Relaxed structures: Pbca HfO2(010) on R-3c GaF3(01-12)

1 cell of HfO2(010) on 1 of GaF3(01-12), with [100] along [2-1-10]; the film is strained by −0.2% and −4.1% in the plane and +1.6% along its normal. The learned potential PET-MAD placed the film on the substrate, for up to three pairs of terminations. DFT then relaxed up to 6 Å on each side of the interface, with the rest of the substrate held and the rest of the film rigid, and the same atoms of each slab alone.

The interface (36 F, 12 Ga, 16 Hf and 32 O atoms), relaxed in r2SCAN+rVV10:
96
Lattice="4.8291 0 0 0 5.2051 0 0 0 56" pbc="T T F"
F 1.796 4.509 7.501
F 3.488 2.786 8.719
F 4.035 0.238 8.777
Ga 2.459 4.38 9.11
Ga 4.826 1.753 9.448
F 1.561 0.807 9.714
F 0.973 3.287 9.725
F 3.027 4.224 10.974
F 4.108 1.61 11.133
F 1.517 2.462 12.339
F 0.891 5.069 12.334
Ga 2.425 4.059 12.779
Ga 0.007 1.45 12.856
F 3.293 0.453 13.297
F 3.95 3.056 13.297
F 0.657 1.268 14.582
F 1.757 3.871 14.582
F 3.293 2.083 15.867
F 3.95 4.686 15.867
Ga 0 1.087 16.347
Ga 2.415 3.69 16.347
F 1.536 0.091 16.828
F 0.879 2.693 16.828
F 4.172 0.906 18.113
F 3.072 3.508 18.113
F 1.536 1.721 19.398
F 0.879 4.324 19.398
Ga 0 0.725 19.879
Ga 2.415 3.327 19.879
F 3.95 2.331 20.36
F 3.293 4.934 20.36
F 0.657 0.543 21.645
F 1.757 3.146 21.645
F 3.293 1.359 22.93
F 3.95 3.961 22.93
Ga 0.006 0.364 23.385
Ga 2.424 2.958 23.425
F 0.871 1.976 23.832
F 1.527 4.558 23.895
F 4.144 0.242 25.128
F 3.011 2.714 25.219
F 1.422 1.09 26.313
F 0.739 3.541 26.42
Ga 4.813 5.173 26.849
Ga 2.284 2.615 27.009
F 3.174 4.285 27.118
F 3.86 1.425 27.699
F 1.074 0.051 28.412
O 1.879 2.513 28.843
O 4.196 3.607 29.262
Hf 3.581 1.919 29.999
Hf 1.13 4.031 30.055
O 2.385 0.281 30.939
O 4.805 0.471 30.954
O 2.418 2.927 31.378
O 0.017 2.921 31.519
Hf 3.62 4.442 32.343
Hf 1.216 1.45 32.39
O 3.093 1.019 33.292
O 0.665 4.859 33.283
O 3.078 3.627 34.142
O 0.684 2.247 34.195
Hf 3.622 1.827 35.088
Hf 1.207 4.07 35.088
O 4.794 0.292 36.028
O 2.38 0.4 36.029
O 2.401 2.897 36.493
O 4.815 2.999 36.492
Hf 1.159 1.469 37.434
Hf 3.574 4.428 37.433
O 4.117 1.029 38.354
O 1.704 4.869 38.356
O 1.704 2.266 39.229
O 4.118 3.632 39.23
Hf 3.575 1.827 40.15
Hf 1.16 4.071 40.151
O 2.402 0.293 41.092
O 4.816 0.399 41.091
O 4.795 2.894 41.556
O 2.38 3.002 41.555
Hf 1.209 1.469 42.496
Hf 3.622 4.427 42.496
O 3.077 1.033 43.426
O 0.662 4.864 43.425
O 0.654 2.27 44.297
O 3.067 3.626 44.295
Hf 3.614 1.864 45.226
Hf 1.199 4.032 45.225
O 0.018 0.344 46.108
O 2.433 0.346 46.109
O 2.363 2.841 46.671
O 4.777 3.055 46.669
Hf 1.102 1.337 47.541
Hf 3.517 4.559 47.54
O 4.229 0.968 48.49
O 1.815 4.93 48.494

The strained slab of Pbca HfO2(010) alone (16 Hf and 32 O atoms), relaxed in r2SCAN+rVV10:
48
Lattice="4.8291 0 0 0 5.2051 0 0 0 33.6" pbc="T T F"
O 1.804 2.293 7.129
O 4.218 3.579 7.13
Hf 3.533 1.945 8.052
Hf 1.118 3.928 8.052
O 2.374 0.222 8.934
O 4.789 0.445 8.934
O 0.026 2.935 9.492
O 2.44 2.938 9.492
Hf 1.205 1.422 10.372
Hf 3.62 4.45 10.372
O 3.086 1.017 11.295
O 0.671 4.855 11.295
O 0.681 2.243 12.178
O 3.096 3.63 12.178
Hf 3.626 1.815 13.096
Hf 1.212 4.058 13.096
O 4.799 0.28 14.036
O 2.384 0.388 14.037
O 2.405 2.885 14.501
O 4.819 2.987 14.5
Hf 1.164 1.457 15.442
Hf 3.579 4.415 15.441
O 4.121 1.017 16.362
O 1.709 4.857 16.364
O 1.708 2.254 17.237
O 4.122 3.62 17.238
Hf 3.579 1.814 18.158
Hf 1.164 4.059 18.159
O 2.406 0.281 19.099
O 4.82 0.386 19.099
O 4.8 2.882 19.564
O 2.384 2.99 19.563
Hf 1.213 1.456 20.504
Hf 3.626 4.415 20.504
O 3.081 1.021 21.434
O 0.666 4.851 21.433
O 0.658 2.258 22.305
O 3.072 3.614 22.303
Hf 3.618 1.852 23.234
Hf 1.203 4.02 23.233
O 0.022 0.332 24.116
O 2.437 0.334 24.117
O 2.367 2.829 24.678
O 4.781 3.043 24.677
Hf 1.106 1.325 25.549
Hf 3.521 4.547 25.548
O 4.233 0.956 26.498
O 1.819 4.918 26.502
